Relaxed surfaces of YOAt (R-3m)

Miller indices refer to the conventional cell with roughly a = 4.0 Å, c = 33.1 Å. A slab's termination, or an adsorbate's site, needn't be the most stable one. Unless it was free, the lattice is the bulk crystal's, which may come from another functional.

A (0001) slab (2 At, 2 O and 2 Y atoms), relaxed in r2SCAN+rVV10:
6
Lattice="3.891 0 0 -1.9455 3.3697 0 0 0 22.575" pbc="T T F"
At 0 0 7.601
Y 0 2.246 9.89
O 1.946 1.123 10.429
O 0 2.246 12.146
Y 1.946 1.123 12.685
At 0 0 14.974

A (0001) slab (4 At, 4 O and 4 Y atoms), relaxed in r2SCAN+rVV10 with the first 8 atoms held:
12
Lattice="3.891 0 0 -1.9455 3.3697 0 0 0 33.2254" pbc="T T F"
O 1.946 1.123 10.438
O 0 2.246 12.137
Y 1.946 1.123 12.665
At 0 0 14.925
At 0 2.246 18.3
Y 1.946 1.123 20.56
O 0 0 21.088
O 1.946 1.123 22.788
At 0 0 7.601
Y 0 2.246 9.89
Y 0 0 23.335
At 0 2.246 25.624
